Relaxed structures from a DFT study of an O vacancy holding one H in amorphous In-Ga-Zn oxide (In:Ga:Zn = 3:1:2)

They can include metastable forms and reference structures, such as a clean host or a free molecule. Learned potentials proposed many of the starting structures, and made any amorphous part.

A periodic cell (Ga12HIn36O95Zn24, charge -1), relaxed in HSE06:
168
Lattice="13.0442 0 0 0 13.0442 0 0 0 13.0442" pbc="T T T"
O 11.751 9.948 0.075
O 3.39 0.081 0.169
O 5.939 1.505 0.245
O 8.918 9.662 0.183
O 8.9 1.728 0.575
In 2.261 11.367 0.554
O 1.243 7.955 0.717
Ga 12.218 1.378 0.825
In 7.559 0.184 0.889
O 0.938 1.737 0.964
O 9.699 4.243 0.968
O 8.21 6.936 0.981
In 10.278 11.207 1.049
O 6.359 4.476 1.243
O 11.778 12.692 1.205
O 3.676 5.667 1.313
Ga 7.951 8.675 1.385
O 6.106 8.992 1.426
O 3.484 2.459 1.592
O 4.231 11.243 1.588
In 10.007 6.154 1.71
Zn 5.302 7.016 1.69
In 12.738 8.961 1.747
In 4.519 0.555 1.905
Ga 9.54 2.722 2.009
Zn 4.493 4.043 2.114
O 8.684 11.966 2.099
O 11.339 2.247 2.279
In 2.201 6.952 2.282
O 1.245 11.146 2.339
O 11.381 7.482 2.447
O 6.375 0.263 2.732
O 11.369 10.343 2.733
In 1.904 1.969 2.902
O 3.889 8.025 2.928
In 4.691 9.909 3.012
O 8.533 9.029 3.077
In 12.477 12.094 3.08
H 11.128 4.738 3.191
O 8.317 2.799 3.318
In 7.257 4.71 3.325
O 0.8 3.661 3.417
O 0.876 8.275 3.406
Ga 12.006 3.509 3.533
O 6.011 6.533 3.502
O 5.558 3.464 3.639
O 8.921 5.913 3.58
O 0.708 0.522 3.827
O 3.414 0.56 3.751
O 2.714 5.686 3.934
In 7.828 11.521 3.877
Zn 2.29 12.011 3.857
Zn 10.252 9.351 4.026
In 6.786 1.698 4.241
In 12.398 6.944 4.299
In 7.09 8.128 4.298
O 6.285 10.198 4.268
O 3.412 10.494 4.547
Zn 1.858 9.244 4.767
O 11.414 12.64 4.771
Ga 1.713 4.444 4.859
In 4.083 6.948 4.919
O 7.837 0.108 5.138
O 2.952 3.091 5.153
O 11.871 2.953 5.285
O 9.161 10.578 5.27
Zn 4.801 3.896 5.366
O 11.443 8.627 5.357
Zn 8.937 5.767 5.541
In 12.602 1.071 5.649
O 7.516 4.399 5.632
O 0.991 10.79 5.719
O 5.438 8.269 5.876
O 5.565 2.088 5.993
O 8.073 7.646 6.007
O 2.571 7.946 5.984
In 3.485 1.291 6.072
In 4.639 10.24 6.271
O 0.879 4.964 6.383
O 4.809 5.549 6.41
In 10.342 12.063 6.385
O 1.381 0.66 6.542
Zn 12.113 4.368 6.649
Zn 12.647 9.699 6.562
O 10.524 5.684 6.714
O 3.652 12.213 6.718
Zn 1.252 6.833 6.893
Ga 1.766 11.923 6.918
Zn 7.372 12.619 6.924
Zn 11.038 7.56 7.02
In 8.264 9.628 6.979
O 6.415 10.979 7.148
In 7.099 3.18 7.242
O 11.147 0.782 7.305
In 6.375 7.007 7.384
O 12.883 8.038 7.624
O 11.871 11.127 7.674
O 7.778 1.226 7.772
O 9.074 11.444 7.896
Zn 10.143 2.203 8.015
O 9.823 8.639 8.069
Zn 3.974 5.39 8.178
O 3.599 1.545 8.256
O 8.08 6.109 8.287
O 4.084 9.796 8.314
O 11.441 3.779 8.435
Ga 9.886 5.084 8.388
O 8.837 3.556 8.454
O 2.293 6.493 8.511
O 7.161 8.711 8.581
Zn 3.721 12.738 8.65
O 5.984 4.05 8.792
Zn 3.315 8.096 8.82
O 1.641 11.873 8.759
Zn 12.55 12.682 8.76
O 5.011 6.95 9.071
In 10.51 10.358 9.15
O 3.088 4.023 9.229
In 5.899 10.383 9.22
O 0.095 1.331 9.361
Ga 8.671 7.652 9.403
In 1.96 2.144 9.451
Zn 0.118 8.128 9.542
In 7.746 0.726 9.729
O 10.232 6.427 9.656
Zn 7.344 4.976 9.834
In 4.705 2.97 10.012
O 7.281 11.802 9.966
In 1.676 5.363 10.181
O 1.9 8.791 10.182
O 4.308 11.832 10.228
In 12.136 2.856 10.299
O 11.887 9.333 10.436
In 2.468 10.753 10.383
O 11.361 12.066 10.368
O 6.045 1.477 10.514
O 9.48 1.515 10.51
O 12.976 6.432 10.522
O 9.146 9.309 10.534
O 0.956 3.519 10.778
O 7.648 6.713 10.799
Zn 5.875 7.549 10.754
O 3.268 1.667 11.075
Ga 11.321 5.942 11.085
O 10.905 4.177 11.229
O 6.111 9.482 11.194
Ga 10.475 0.237 11.437
Zn 12.544 10.857 11.521
O 2.81 6.344 11.597
In 7.932 10.72 11.601
In 4.898 0.239 11.714
O 7.577 4.027 11.745
O 1.192 11.58 11.825
O 4.77 3.973 11.94
In 10.501 8.678 12.003
Zn 2.132 8.116 12.058
O 11.504 1.613 12.165
In 9.431 3.139 12.153
O 3.23 9.85 12.38
O 9.312 12.215 12.378
Ga 4.13 5.589 12.546
Zn 7.364 5.935 12.647
O 5.508 6.818 12.635
O 10.781 6.786 12.618
O 6.386 11.876 12.713
Zn 2.469 1.87 12.844
Ga 6.24 3.286 12.883
In 5.174 10.134 12.963

A periodic cell (Ga12HIn36O95Zn24, charge +1), relaxed in r2SCAN:
168
Lattice="13.0442 0 0 0 13.0442 0 0 0 13.0442" pbc="T T T"
O 11.795 9.99 0.075
O 3.356 0.093 0.194
O 8.943 9.632 0.185
O 5.942 1.486 0.285
In 2.235 11.353 0.545
O 8.934 1.721 0.61
O 1.289 7.984 0.742
In 7.574 0.171 0.89
Ga 12.17 1.45 0.871
O 0.911 1.73 0.905
O 9.732 4.238 0.916
O 8.18 6.887 1.001
In 10.294 11.202 1.051
O 6.353 4.443 1.303
O 3.718 5.657 1.306
O 11.7 12.782 1.297
Ga 7.959 8.651 1.385
O 6.114 8.979 1.449
In 10.08 6.176 1.474
O 3.483 2.46 1.573
O 4.206 11.26 1.589
Zn 5.372 6.982 1.683
In 12.822 9.022 1.796
In 4.539 0.563 1.92
Ga 9.56 2.751 2.023
O 8.682 11.928 2.088
Zn 4.476 4.029 2.154
O 11.412 2.506 2.307
In 2.266 6.916 2.251
O 11.372 7.501 2.335
O 1.159 10.966 2.31
O 6.399 0.236 2.782
In 1.863 1.886 2.799
O 11.352 10.3 2.776
O 3.93 8.005 2.956
In 4.674 9.926 3.013
O 8.552 8.954 3.082
In 12.442 12.052 3.119
O 8.336 2.827 3.342
In 7.233 4.693 3.354
O 0.941 3.605 3.459
Ga 12.128 3.827 3.534
O 9.144 5.71 3.509
O 6.118 6.528 3.493
O 0.819 7.992 3.484
O 5.512 3.448 3.71
O 0.756 0.415 3.808
O 3.416 0.626 3.81
O 2.824 5.641 3.909
In 7.85 11.548 3.89
Zn 2.263 12.027 3.898
H 9.701 5.055 3.955
Zn 10.255 9.241 4.041
In 12.242 6.663 4.1
In 6.804 1.685 4.277
In 7.026 8.225 4.311
O 6.266 10.265 4.279
O 3.323 10.485 4.507
Zn 1.778 9.207 4.711
O 11.33 12.754 4.72
Ga 1.793 4.47 4.869
In 4.071 6.972 4.937
O 7.929 0.117 5.198
O 11.888 3.042 5.218
O 11.482 8.313 5.256
O 9.207 10.532 5.252
Zn 4.854 3.925 5.466
In 12.557 1.137 5.613
O 2.957 3.297 5.636
O 7.504 4.377 5.639
O 0.885 10.773 5.633
O 0.507 5.441 5.829
O 5.399 8.335 5.872
O 5.599 2.055 6.043
O 8.037 7.724 5.995
O 2.578 8.023 5.995
In 3.46 1.303 6.082
Zn 8.607 5.848 6.181
In 4.54 10.265 6.287
In 10.275 12.136 6.342
O 1.324 0.672 6.527
O 4.84 5.623 6.451
Zn 12.583 9.653 6.506
Zn 12.084 4.351 6.62
O 10.507 5.663 6.746
O 3.557 12.187 6.69
Zn 1.247 6.952 6.892
Ga 1.659 11.909 6.871
In 8.212 9.686 6.979
Zn 7.353 12.643 6.968
Zn 11.006 7.532 7.053
O 6.343 11.03 7.163
O 11.15 0.809 7.327
In 7.102 3.142 7.279
In 6.232 7.12 7.458
O 12.839 8.063 7.626
O 11.819 11.114 7.585
O 7.92 1.248 7.806
O 9.027 11.499 7.886
O 9.793 8.662 8.026
Zn 10.022 2.085 8.159
Zn 3.973 5.335 8.182
O 8.004 6.162 8.172
O 3.622 1.503 8.263
O 4.016 9.767 8.343
O 11.553 3.748 8.414
Ga 10.092 4.987 8.482
O 2.251 6.419 8.451
O 8.845 3.629 8.551
O 7.122 8.751 8.598
Zn 3.675 12.691 8.623
O 1.568 11.834 8.716
Zn 12.519 12.685 8.69
O 5.974 4.055 8.787
Zn 3.259 8.048 8.86
O 4.929 6.942 9.148
In 10.491 10.382 9.118
O 3.083 3.992 9.236
In 5.833 10.393 9.248
O 0.102 1.282 9.399
Ga 8.658 7.664 9.36
In 1.97 2.097 9.454
Zn 0.101 8.131 9.538
O 10.25 6.461 9.594
In 7.748 0.669 9.766
Zn 7.415 4.941 9.77
In 4.722 2.953 10.031
O 7.272 11.761 9.972
In 1.681 5.33 10.198
O 1.873 8.745 10.184
O 4.293 11.823 10.212
In 12.164 2.815 10.339
In 2.448 10.725 10.344
O 11.363 12.068 10.333
O 9.534 1.503 10.425
O 11.896 9.356 10.408
O 12.981 6.423 10.496
O 9.146 9.296 10.509
O 6.077 1.471 10.556
O 7.665 6.677 10.735
O 0.984 3.479 10.845
Zn 5.875 7.528 10.776
Ga 11.325 5.943 11.033
O 3.292 1.641 11.073
O 10.839 4.187 11.095
O 6.109 9.451 11.211
Ga 10.491 0.225 11.423
Zn 12.566 10.88 11.483
O 2.819 6.343 11.599
In 7.925 10.685 11.613
In 4.886 0.216 11.73
O 7.577 4.016 11.763
O 1.2 11.614 11.792
O 4.772 3.945 11.962
In 10.541 8.725 11.98
In 9.438 3.106 12.13
Zn 2.145 8.114 12.065
O 11.454 1.647 12.19
O 3.217 9.84 12.359
O 9.306 12.222 12.364
Ga 4.149 5.576 12.533
O 10.768 6.794 12.543
Zn 7.398 5.913 12.595
O 5.55 6.787 12.638
O 6.38 11.86 12.721
Zn 2.461 1.88 12.806
Ga 6.244 3.275 12.92
In 5.161 10.114 12.975

A periodic cell (Ga12HIn36O95Zn24, charge +1), relaxed in HSE06:
168
Lattice="13.0442 0 0 0 13.0442 0 0 0 13.0442" pbc="T T T"
O 11.77 9.987 0.085
O 3.368 0.08 0.198
O 8.931 9.643 0.181
O 5.943 1.495 0.261
O 8.922 1.727 0.609
In 2.256 11.34 0.554
O 1.306 8.005 0.76
In 7.561 0.183 0.897
Ga 12.155 1.452 0.877
O 0.896 1.723 0.914
O 9.739 4.237 0.899
O 8.197 6.904 0.963
In 10.278 11.204 1.059
O 6.345 4.441 1.316
O 3.719 5.674 1.315
O 11.672 12.789 1.315
In 10.075 6.174 1.447
Ga 7.958 8.654 1.381
O 6.114 8.977 1.437
O 3.472 2.457 1.582
O 4.215 11.244 1.595
Zn 5.382 6.977 1.686
In 12.809 9.004 1.787
In 4.529 0.573 1.915
Ga 9.546 2.765 2.016
O 8.655 11.921 2.084
Zn 4.473 4.029 2.156
O 11.398 2.528 2.299
In 2.276 6.933 2.264
O 11.388 7.473 2.299
O 1.173 10.987 2.308
O 6.381 0.276 2.758
In 1.851 1.878 2.799
O 11.363 10.295 2.765
O 3.935 8.007 2.979
In 4.681 9.918 3.017
O 8.558 8.93 3.077
In 12.447 12.046 3.103
O 8.321 2.828 3.333
In 7.232 4.693 3.368
O 0.945 3.597 3.457
Ga 12.136 3.816 3.543
O 9.144 5.691 3.462
O 6.146 6.535 3.485
O 0.812 7.987 3.476
O 5.516 3.462 3.718
O 0.739 0.416 3.796
O 3.399 0.621 3.782
H 9.711 5.07 3.93
O 2.818 5.651 3.917
In 7.859 11.553 3.897
Zn 2.274 12.021 3.877
Zn 10.257 9.246 4.042
In 12.232 6.658 4.072
In 6.784 1.698 4.265
In 7.033 8.224 4.309
O 6.286 10.258 4.25
O 3.346 10.482 4.516
Zn 1.796 9.197 4.715
O 11.357 12.706 4.733
Ga 1.795 4.465 4.864
In 4.058 6.978 4.954
O 7.883 0.127 5.17
O 11.894 3.01 5.21
O 11.48 8.288 5.246
O 9.207 10.54 5.252
Zn 4.846 3.928 5.473
In 12.56 1.112 5.598
O 2.957 3.281 5.617
O 7.509 4.367 5.647
O 0.907 10.744 5.661
O 0.524 5.395 5.86
O 5.392 8.345 5.859
O 5.594 2.061 6.043
O 8.032 7.739 5.992
O 2.557 7.992 5.996
In 3.447 1.31 6.102
Zn 8.587 5.848 6.219
In 4.572 10.292 6.281
In 10.331 12.088 6.36
O 1.318 0.646 6.506
O 4.834 5.636 6.455
Zn 12.611 9.632 6.534
Zn 12.075 4.328 6.607
O 3.568 12.202 6.682
O 10.501 5.647 6.76
Zn 1.238 6.919 6.908
Ga 1.678 11.899 6.871
Zn 11.004 7.521 7.045
In 8.225 9.684 6.981
Zn 7.394 12.645 6.954
O 6.369 11.033 7.153
O 11.162 0.786 7.32
In 7.094 3.137 7.276
In 6.212 7.161 7.458
O 12.834 8.042 7.638
O 11.834 11.091 7.611
O 7.931 1.254 7.814
O 9.054 11.48 7.874
O 9.795 8.654 8.033
Zn 10.011 2.07 8.138
Zn 3.978 5.356 8.201
O 7.961 6.186 8.16
O 3.577 1.507 8.266
O 4.056 9.778 8.316
O 11.542 3.704 8.41
O 8.835 3.639 8.537
Ga 10.114 4.958 8.486
O 2.254 6.431 8.475
O 7.128 8.769 8.594
Zn 3.646 12.696 8.629
O 1.597 11.828 8.717
Zn 12.515 12.703 8.704
O 5.976 4.029 8.791
Zn 3.26 8.075 8.852
O 4.93 6.969 9.144
In 10.497 10.367 9.128
In 5.847 10.41 9.242
O 3.095 4.008 9.262
Ga 8.651 7.66 9.347
O 0.118 1.293 9.421
In 1.974 2.124 9.479
O 10.227 6.43 9.592
Zn 0.105 8.136 9.554
Zn 7.415 4.949 9.741
In 7.728 0.684 9.768
O 7.284 11.773 9.963
In 4.72 2.971 10.057
In 1.685 5.348 10.209
O 1.884 8.77 10.189
O 4.285 11.827 10.218
In 12.169 2.815 10.348
O 11.356 12.07 10.34
O 9.505 1.496 10.444
O 11.888 9.355 10.422
In 2.448 10.741 10.369
O 6.04 1.453 10.521
O 12.97 6.412 10.482
O 9.148 9.304 10.511
O 7.659 6.68 10.717
O 0.973 3.506 10.825
Zn 5.885 7.552 10.775
Ga 11.318 5.938 11.026
O 3.287 1.655 11.088
O 10.843 4.176 11.096
O 6.114 9.477 11.209
Ga 10.478 0.225 11.426
Zn 12.548 10.884 11.503
O 2.806 6.341 11.623
In 7.928 10.7 11.605
In 4.878 0.222 11.728
O 7.579 4.011 11.773
O 1.2 11.58 11.821
O 4.778 3.957 11.973
In 10.525 8.734 11.984
In 9.434 3.106 12.129
Zn 2.165 8.126 12.076
O 11.449 1.64 12.191
O 3.242 9.849 12.368
O 9.312 12.213 12.37
Ga 4.148 5.584 12.544
O 10.768 6.807 12.522
Zn 7.397 5.922 12.573
O 5.549 6.786 12.628
O 6.383 11.875 12.713
Zn 2.462 1.873 12.829
Ga 6.248 3.285 12.93
In 5.18 10.131 12.978

A periodic cell (Ga12HIn36O95Zn24, charge +1), relaxed in r2SCAN:
168
Lattice="13.0442 0 0 0 13.0442 0 0 0 13.0442" pbc="T T T"
O 11.819 9.995 0.081
O 3.373 0.114 0.192
O 8.964 9.642 0.181
O 5.955 1.484 0.33
In 2.256 11.393 0.515
O 8.981 1.689 0.652
O 1.228 7.92 0.742
In 7.595 0.164 0.911
Ga 12.171 1.462 0.896
O 0.918 1.718 0.933
O 9.665 4.224 0.96
O 8.061 6.933 0.985
In 10.308 11.2 1.052
O 6.351 4.458 1.264
O 3.686 5.645 1.312
H 12.13 6.899 1.282
O 11.683 12.8 1.35
Ga 7.949 8.707 1.378
O 6.114 9.018 1.449
O 3.484 2.461 1.574
In 9.84 6.145 1.627
O 4.196 11.279 1.606
Zn 5.363 7.012 1.674
In 12.96 9.187 1.81
In 4.551 0.569 1.931
O 11.616 7.291 2.012
Ga 9.559 2.743 2.073
Zn 4.486 4.034 2.136
O 8.681 11.881 2.097
O 11.422 2.54 2.347
In 2.267 6.92 2.268
O 1.152 10.986 2.274
O 6.405 0.202 2.816
In 1.873 1.905 2.819
O 11.382 10.269 2.791
O 3.908 8.045 2.93
O 8.671 8.822 3.049
In 4.703 9.947 3.03
In 12.43 12.071 3.154
In 7.246 4.686 3.335
O 8.309 2.778 3.358
O 0.947 3.621 3.483
O 6.049 6.531 3.5
O 0.806 8.031 3.491
Ga 12.127 3.839 3.589
O 9.072 5.747 3.562
O 5.513 3.453 3.681
O 0.775 0.407 3.825
O 3.431 0.65 3.826
O 2.802 5.698 3.949
In 7.817 11.588 3.901
Zn 2.293 12.06 3.953
Zn 10.253 9.326 4.11
In 12.298 6.608 4.153
O 6.355 10.179 4.215
In 6.792 1.679 4.3
In 7.113 8.157 4.291
O 3.341 10.507 4.518
Zn 1.789 9.227 4.706
O 11.322 12.761 4.746
Ga 1.804 4.489 4.894
In 4.142 6.985 4.915
O 7.938 0.108 5.248
O 11.471 8.263 5.188
O 11.939 3.077 5.287
O 9.178 10.536 5.256
Zn 4.87 3.936 5.442
Zn 8.915 5.764 5.545
In 12.573 1.142 5.63
O 2.964 3.312 5.639
O 7.475 4.422 5.635
O 0.897 10.79 5.65
O 0.547 5.496 5.864
O 5.47 8.313 5.891
O 5.566 2.068 6.017
O 8.085 7.608 6
O 2.674 8.115 6.009
In 3.473 1.319 6.094
O 4.846 5.613 6.448
In 4.433 10.129 6.37
In 10.195 12.19 6.353
O 1.354 0.687 6.525
Zn 12.612 9.709 6.58
Zn 12.121 4.424 6.69
O 10.525 5.7 6.683
O 3.563 12.152 6.74
Zn 1.319 7.03 6.894
Ga 1.671 11.93 6.901
Zn 10.994 7.569 7.024
In 8.189 9.642 6.967
Zn 7.236 12.598 6.987
O 6.287 10.949 7.152
O 11.151 0.827 7.3
In 7.119 3.165 7.262
In 6.374 6.977 7.391
O 12.849 8.084 7.607
O 11.769 11.149 7.583
O 7.67 1.204 7.805
O 8.973 11.481 7.88
Zn 10.232 2.257 8.03
O 9.796 8.674 8.023
Zn 3.986 5.332 8.184
O 3.628 1.508 8.277
O 8.09 6.089 8.301
O 8.893 3.539 8.415
Ga 9.876 5.116 8.377
O 11.516 3.863 8.45
O 2.258 6.424 8.459
O 3.976 9.757 8.457
O 7.134 8.693 8.589
Zn 3.773 12.709 8.63
O 1.483 11.815 8.728
Zn 12.535 12.665 8.735
O 5.977 4.059 8.793
Zn 3.304 7.995 8.957
O 4.993 6.906 9.114
In 10.459 10.397 9.118
O 3.064 3.99 9.226
O 0.058 1.335 9.341
In 5.866 10.37 9.25
Ga 8.663 7.671 9.412
In 1.951 2.093 9.463
Zn 0.074 8.113 9.545
O 10.256 6.488 9.609
In 7.754 0.718 9.761
Zn 7.309 4.991 9.857
In 4.707 2.941 10.011
O 7.256 11.794 9.988
In 1.649 5.324 10.191
O 1.85 8.73 10.201
O 4.299 11.832 10.227
In 2.461 10.708 10.303
O 11.348 12.079 10.343
In 12.139 2.849 10.351
O 11.881 9.361 10.406
O 9.496 1.525 10.524
O 12.956 6.424 10.535
O 9.145 9.305 10.523
O 6.091 1.515 10.623
O 7.647 6.713 10.806
Zn 5.86 7.542 10.772
O 0.977 3.473 10.858
O 3.279 1.637 11.071
Ga 11.281 5.933 11.053
O 10.843 4.177 11.194
O 6.111 9.461 11.215
Ga 10.487 0.239 11.451
Zn 12.57 10.878 11.466
O 2.796 6.343 11.584
In 7.931 10.707 11.616
In 4.903 0.222 11.737
O 7.553 4.018 11.756
O 1.211 11.608 11.765
O 4.747 3.948 11.953
In 10.552 8.703 11.994
Zn 2.12 8.108 12.074
O 11.495 1.627 12.207
In 9.407 3.099 12.166
O 3.206 9.826 12.377
O 9.318 12.215 12.391
Ga 4.112 5.574 12.536
Zn 7.317 5.897 12.619
O 5.483 6.816 12.642
O 10.714 6.77 12.591
O 6.385 11.863 12.741
Zn 2.46 1.893 12.812
Ga 6.217 3.261 12.899
In 5.152 10.124 12.974

A periodic cell (Ga12HIn36O95Zn24, charge +1), relaxed in HSE06:
168
Lattice="13.0442 0 0 0 13.0442 0 0 0 13.0442" pbc="T T T"
O 11.779 9.976 0.1
O 3.377 0.101 0.193
O 8.934 9.643 0.182
O 5.956 1.497 0.287
In 2.262 11.381 0.523
O 8.965 1.69 0.653
O 1.245 7.946 0.747
In 7.581 0.17 0.913
Ga 12.157 1.446 0.893
O 0.903 1.694 0.936
O 9.671 4.215 0.959
O 8.08 6.946 0.966
In 10.281 11.189 1.068
H 12.05 6.903 1.178
O 6.337 4.465 1.281
O 3.685 5.669 1.313
Ga 7.919 8.706 1.377
O 6.084 9.015 1.437
O 11.66 12.786 1.354
O 3.473 2.464 1.567
In 9.818 6.122 1.634
O 4.184 11.265 1.606
Zn 5.35 7.002 1.682
In 12.945 9.164 1.813
In 4.546 0.588 1.91
O 11.6 7.261 1.961
Ga 9.546 2.739 2.072
Zn 4.469 4.042 2.144
O 8.659 11.886 2.101
O 11.409 2.525 2.333
In 2.261 6.937 2.272
O 1.136 10.96 2.251
O 6.385 0.241 2.771
In 1.871 1.869 2.804
O 11.373 10.257 2.786
O 3.89 8.049 2.958
In 4.68 9.94 3.023
O 8.588 8.884 3.058
In 12.437 12.048 3.127
In 7.233 4.686 3.35
O 8.296 2.782 3.353
O 0.963 3.558 3.505
O 6.048 6.54 3.503
O 0.781 8.016 3.482
Ga 12.146 3.797 3.575
O 9.046 5.741 3.551
O 5.511 3.459 3.683
O 0.787 0.363 3.807
O 3.437 0.662 3.795
O 2.792 5.689 3.931
In 7.837 11.552 3.907
Zn 2.327 12.072 3.956
In 12.285 6.524 4.061
Zn 10.237 9.28 4.09
O 6.311 10.211 4.226
In 6.777 1.678 4.276
In 7.062 8.176 4.303
O 3.343 10.506 4.533
Zn 1.78 9.21 4.733
O 11.391 12.692 4.774
Ga 1.814 4.471 4.884
In 4.103 6.986 4.931
O 11.32 8.033 5.056
O 7.888 0.104 5.192
O 11.927 3.029 5.263
O 9.205 10.534 5.263
Zn 4.904 3.962 5.45
Zn 8.906 5.784 5.541
In 12.59 1.119 5.625
O 7.465 4.423 5.639
O 2.996 3.34 5.658
O 0.973 10.775 5.764
O 0.536 5.433 5.856
O 5.432 8.327 5.879
O 5.586 2.081 6.016
O 8.052 7.638 5.994
O 2.604 8.034 5.998
In 3.501 1.371 6.116
In 4.535 10.213 6.326
In 10.291 12.128 6.381
O 1.389 0.709 6.49
O 4.851 5.642 6.455
Zn 12.086 4.389 6.66
O 10.511 5.683 6.688
O 3.638 12.222 6.734
Zn 1.278 6.947 6.894
Zn 10.992 7.593 6.936
Zn 12.868 9.8 6.928
Ga 1.763 11.99 6.916
In 8.227 9.641 6.973
Zn 7.315 12.612 6.96
O 6.354 10.965 7.15
O 11.159 0.823 7.273
In 7.127 3.167 7.263
In 6.365 7.011 7.387
O 12.839 8.063 7.627
O 11.802 11.174 7.697
O 7.722 1.215 7.804
O 9.025 11.468 7.872
Zn 10.215 2.252 7.991
O 9.823 8.672 8.026
Zn 3.986 5.365 8.197
O 3.606 1.535 8.291
O 8.08 6.106 8.28
O 8.885 3.549 8.414
O 11.502 3.836 8.443
Ga 9.877 5.113 8.366
O 4.027 9.792 8.382
O 2.248 6.441 8.478
O 7.154 8.706 8.58
Zn 3.818 12.747 8.647
O 1.521 11.825 8.731
O 5.985 4.044 8.796
Zn 12.565 12.677 8.816
Zn 3.298 8.047 8.882
O 4.987 6.95 9.093
In 5.887 10.371 9.236
In 10.449 10.389 9.161
O 3.08 4.017 9.253
O 0.081 1.358 9.356
Ga 8.667 7.66 9.394
In 1.961 2.132 9.486
O 10.234 6.459 9.62
Zn 0.072 8.098 9.589
In 7.737 0.717 9.753
Zn 7.321 4.993 9.832
In 4.71 2.962 10.026
O 7.28 11.787 9.973
In 1.661 5.346 10.204
O 1.867 8.768 10.181
O 4.297 11.834 10.234
In 12.14 2.861 10.343
In 2.461 10.739 10.33
O 11.87 9.353 10.429
O 11.337 12.078 10.388
O 12.948 6.405 10.538
O 9.14 9.304 10.532
O 6.044 1.474 10.553
O 9.45 1.51 10.565
O 0.964 3.503 10.837
O 7.637 6.715 10.783
Zn 5.862 7.558 10.762
O 3.274 1.657 11.084
Ga 11.273 5.92 11.052
O 10.846 4.161 11.206
O 6.107 9.483 11.207
Ga 10.46 0.24 11.477
Zn 12.545 10.87 11.512
O 2.787 6.348 11.605
In 7.923 10.715 11.617
In 4.892 0.235 11.737
O 7.556 4.019 11.769
O 1.202 11.58 11.79
O 4.755 3.965 11.956
In 10.524 8.698 12.007
Zn 2.143 8.128 12.071
O 11.488 1.62 12.208
In 9.4 3.097 12.17
O 3.221 9.845 12.371
O 9.305 12.202 12.411
Ga 4.114 5.585 12.542
Zn 7.319 5.919 12.598
O 5.486 6.817 12.629
O 10.714 6.771 12.576
O 6.377 11.875 12.733
Zn 2.459 1.89 12.827
Ga 6.217 3.284 12.914
In 5.156 10.143 12.969
